Relaxed structures: amorphous Mo52Ta26Ti22

A learned potential made each cell by melting and quenching, and DFT then relaxed it at 0 K.

A cell of the glass, with its volume free (Mo52Ta26Ti22), relaxed in r2SCAN:
100
Lattice="11.9068 0 0 0 11.9068 0 0 0 11.9068" pbc="T T T"
Ta 7.141 5.415 0.006
Mo 5.467 0.104 0.258
Ta 7.44 2.025 0.427
Ti 3.655 8.475 0.554
Mo 3.075 1.331 0.657
Ti 8.384 8.401 0.853
Ta 0.468 2.434 1.071
Ti 9.564 3.62 1.117
Mo 4.434 5.813 1.096
Mo 11.238 7.565 1.213
Mo 9.853 0.888 1.397
Mo 5.861 9.657 1.363
Mo 0.934 11.785 1.42
Mo 11.802 4.911 1.503
Ta 10.451 10.292 1.5
Ti 3.2 3.656 2.118
Mo 7.52 11.282 2.223
Ta 6.356 4.128 2.34
Ti 2.043 6.386 2.34
Ta 3.29 10.905 2.345
Ta 8.916 6.219 2.406
Mo 6.2 7.171 2.358
Ta 5.188 1.354 2.531
Ta 0.971 8.955 2.828
Mo 7.984 2.164 3.067
Mo 3.848 8.226 3.232
Mo 2.107 1.59 3.426
Mo 10.078 8.693 3.485
Ti 10.963 2.232 3.558
Mo 1.098 4.025 3.898
Ti 11.608 6.285 3.871
Mo 5.226 10.346 3.94
Mo 9.536 4.394 3.99
Ta 4.278 5.462 3.981
Mo 7.615 8.509 3.993
Ti 11.689 11.344 3.985
Mo 9.062 11.782 4.087
Mo 5.19 2.966 4.678
Ti 7.169 5.558 4.675
Ti 6.623 0.518 4.841
Ti 2.268 7.214 5.047
Mo 2.024 10.428 4.982
Ta 3.906 0.429 5.315
Mo 5.458 7.472 5.329
Mo 11.831 8.693 5.402
Ti 8.308 2.668 5.514
Mo 9.779 6.802 5.484
Ti 1.108 1.464 5.732
Ti 9.395 9.911 5.992
Mo 10.348 0.918 6.101
Ti 11.131 3.792 6.104
Ta 2.613 4.217 6.092
Ti 6.658 9.87 6.063
Ta 3.892 9.302 6.412
Mo 5.535 4.631 6.724
Ta 0.474 6.158 6.704
Ta 7.776 7.4 6.939
Mo 11.887 10.856 6.859
Mo 8.037 0.139 7.016
Mo 8.246 4.725 7.127
Ta 6.06 2.047 7.272
Mo 3.741 6.514 7.383
Mo 3.201 2.013 7.49
Mo 1.485 8.582 7.477
Mo 5.286 11.371 7.773
Ta 10.475 8.463 7.939
Ta 2.542 11.378 7.92
Mo 11.862 1.208 8.249
Ti 9.365 2.524 8.17
Mo 0.871 3.533 8.311
Mo 5.62 8.23 8.326
Ta 10.4 5.52 8.409
Mo 7.795 9.743 8.78
Ti 9.824 11.43 8.842
Mo 3.886 3.959 8.893
Mo 1.756 5.831 9.002
Ti 6.453 5.801 9.008
Mo 0.545 10.207 9.374
Mo 6.538 3.343 9.557
Ta 3.099 8.561 9.613
Ta 7.299 0.804 9.715
Ti 4.416 1.173 9.737
Mo 8.438 7.435 9.841
Mo 11.85 7.415 9.906
Mo 8.792 4.234 10.209
Ta 1.537 1.395 10.253
Mo 5.41 10.435 10.26
Mo 4.315 6.001 10.411
Ti 9.982 1.782 10.729
Ti 11.735 4.147 10.665
Mo 10.156 9.184 10.721
Ta 6.132 7.931 11.116
Mo 2.939 11.007 11.103
Mo 2.344 3.815 11.206
Mo 11.442 11.642 11.205
Mo 8.314 10.991 11.458
Mo 10.005 6.101 11.552
Ta 1.792 6.432 11.604
Ta 4.948 3.222 11.803
Ta 1.047 9.294 11.885

A cell of the glass, with its volume free (Mo52Ta26Ti22), relaxed in r2SCAN:
100
Lattice="11.9113 0 0 0 11.9113 0 0 0 11.9113" pbc="T T T"
Ta 0.308 1.228 0.213
Mo 2.979 2.027 0.321
Mo 7.549 3.154 0.377
Ti 11.191 9.857 0.37
Ta 0.388 4.207 0.499
Mo 2.612 11.214 0.691
Mo 0.098 7.005 0.753
Ta 9.447 5.395 0.864
Ta 5.138 10.021 0.931
Ta 3.247 5.021 1.036
Mo 8.144 10.141 0.953
Ti 2.447 8.021 1.355
Mo 7.182 7.867 1.633
Mo 5.209 2.954 1.772
Ta 7.526 0.98 1.892
Ti 10.546 2.364 2.034
Ta 6.196 5.421 2.144
Ta 10.136 8.101 2.332
Ti 4.45 0.495 2.508
Ta 1.874 2.975 2.615
Ti 0.672 10.044 2.557
Mo 1.414 0.475 2.69
Mo 4.399 7.453 2.71
Ta 10 11.422 2.682
Mo 8.262 3.729 2.861
Ti 10.987 5.205 3.041
Mo 1.732 5.535 3.105
Mo 5.844 9.781 3.4
Ti 3.324 9.96 3.39
Mo 0.768 7.847 3.591
Mo 8.493 6.268 3.754
Mo 8.384 9.286 3.843
Ta 4.298 4.586 3.94
Mo 9.29 1.98 4.261
Ta 6.085 2.16 4.255
Ti 7.436 11.827 4.289
Mo 11.708 0.555 4.678
Mo 0.147 3.126 4.74
Ta 6.109 7.255 4.725
Mo 3.003 1.527 4.763
Mo 10.99 9.939 4.866
Mo 2.882 7.047 4.971
Mo 6.734 4.477 5.106
Mo 10.414 7.318 5.146
Mo 4.684 11.624 5.306
Ti 1.774 10.757 5.374
Ti 0.391 5.787 5.46
Ta 9.767 4.472 5.634
Ta 2.45 4.233 5.833
Mo 6.546 9.939 5.916
Mo 9.236 11.389 6.138
Ti 8.593 8.361 6.312
Ta 3.82 8.887 6.378
Mo 4.611 2.601 6.5
Mo 0.678 8.456 6.486
Mo 7.912 2.438 6.555
Ta 10.753 1.939 6.806
Ta 4.647 5.814 6.771
Ta 7.753 5.772 7.125
Mo 6.452 0.638 7.297
Ta 1.705 1.975 7.316
Mo 0.223 11.59 7.45
Mo 3.311 0.005 7.477
Mo 0.315 4.234 7.698
Mo 10.67 6.43 7.731
Mo 6.207 7.976 7.681
Ta 1.871 6.567 7.793
Ti 10.503 9.597 7.81
Mo 6.22 3.712 8.187
Mo 7.858 10.162 8.233
Mo 5.109 10.381 8.215
Mo 9.478 3.628 8.343
Mo 1.867 9.77 8.366
Mo 3.4 4.495 8.611
Ti 9.346 0.519 8.757
Mo 8.698 7.489 9.066
Ta 4.407 1.746 9.248
Ti 3.77 8.061 9.29
Mo 5.774 6.191 9.391
Mo 11.687 1.978 9.509
Ta 11.815 8.034 9.79
Mo 2.057 0.488 9.881
Mo 7.328 2.142 9.903
Ti 8.274 4.893 9.999
Ta 11.689 11.077 10.047
Ti 1.95 3.353 10.17
Mo 11.156 5.315 10.233
Mo 9.308 9.895 10.335
Mo 6.847 11.53 10.25
Ti 4.02 10.733 10.383
Ta 6.607 8.854 10.567
Ti 2.015 6.191 10.723
Ti 5.105 3.967 10.963
Ti 9.937 3.002 11.119
Mo 1.79 9.276 11.17
Mo 7.009 6.13 11.617
Mo 9.389 7.696 11.588
Ta 9.421 0.386 11.741
Ti 5.374 0.968 11.828
Ti 4.651 7.233 11.873

A cell of the glass, with its volume free (Mo52Ta26Ti22), relaxed in r2SCAN:
100
Lattice="11.9068 0 0 0 11.9068 0 0 0 11.9068" pbc="T T T"
Mo 7.156 10.128 0.049
Mo 9.605 11.472 0.06
Ti 4.907 0.878 0.161
Mo 2.266 11.573 0.159
Mo 9.601 8.9 0.48
Ta 4.569 9.906 0.552
Ti 10.73 3.893 0.826
Ta 3.583 6.924 0.988
Mo 2.721 2.14 1.225
Ta 6.274 5.376 1.166
Ti 7.504 0.761 1.254
Ti 9.04 6.302 1.401
Mo 1.932 9.403 1.431
Ta 6.778 8.148 1.754
Mo 0.872 5.831 1.873
Ta 11.193 10.678 2.026
Mo 8.175 3.553 2.056
Mo 11.64 8.043 2.115
Ta 5.297 2.51 2.29
Mo 0.777 3.164 2.315
Mo 10.147 1.637 2.399
Mo 3.419 4.588 2.406
Mo 8.468 10.584 2.715
Ti 3.536 0.001 2.794
Mo 5.952 11.117 2.823
Ti 0.842 0.606 3.067
Ti 4.301 9.091 3.145
Mo 9.379 8.275 3.32
Ta 10.624 5.068 3.366
Mo 5.055 6.556 3.529
Mo 7.539 1.494 3.663
Ta 7.694 6.03 3.784
Ta 2.456 7.135 3.778
Mo 1.753 9.806 3.925
Ta 2.801 2.578 4.145
Ti 6.049 3.987 4.446
Mo 1.283 4.834 4.518
Ta 6.777 8.726 4.6
Mo 9.15 3.488 4.7
Mo 0.022 7.294 4.689
Mo 11.698 2.581 4.842
Ti 9.832 0.541 4.888
Ta 11.174 9.878 4.87
Ti 5.033 1.45 5.115
Mo 7.189 11.454 5.283
Mo 2.145 0.253 5.523
Ta 4.447 10.78 5.454
Ta 3.786 5.149 5.589
Mo 9.222 6.958 5.658
Ti 4.065 8.099 5.792
Mo 7.547 2.098 6.191
Mo 6.124 6.429 6.238
Ti 11.114 5.073 6.339
Mo 8.974 9.641 6.307
Mo 1.489 9.626 6.478
Ti 0.02 0.531 6.824
Ti 1.585 3.378 6.773
Ta 7.912 4.676 6.87
Ta 1.845 6.499 6.896
Mo 6.344 9.402 7.124
Ti 5.265 3.446 7.235
Ta 10.258 2.724 7.315
Ta 11.085 7.696 7.274
Mo 8.655 0.084 7.581
Mo 3.238 1.303 7.606
Ta 5.862 0.409 7.724
Mo 3.672 9.948 7.92
Mo 7.878 7.517 8.035
Mo 11.149 10.196 7.958
Ta 4.62 7.022 8.322
Mo 3.101 4.153 8.813
Mo 9.435 5.652 8.767
Ta 7.874 2.725 8.94
Mo 0.77 2.401 9.033
Ti 0.364 5.472 9.021
Ti 1.339 8.379 8.952
Ta 1.428 11.467 9.185
Ta 10.474 0.596 9.435
Ta 8.876 9.896 9.425
Mo 6.307 5.25 9.512
Mo 5.23 2.292 9.554
Ti 5.99 9.456 9.648
Mo 10.557 7.958 9.871
Mo 4.303 11.467 9.917
Mo 10.674 3.494 10.055
Mo 2.841 6.259 10.095
Ta 7.358 0.3 10.283
Ti 2.785 1.764 10.455
Mo 2.993 9.16 10.562
Ti 7.935 7.371 10.902
Mo 11.794 10.16 10.94
Mo 8.473 4.655 11.185
Mo 5.429 7.299 11.183
Mo 10.756 6.05 11.372
Ti 4.293 4.125 11.494
Ta 1.467 4.24 11.48
Mo 0.998 7.397 11.503
Mo 9.174 2.055 11.592
Mo 6.636 2.919 11.65
Ti 0.139 1.335 11.802
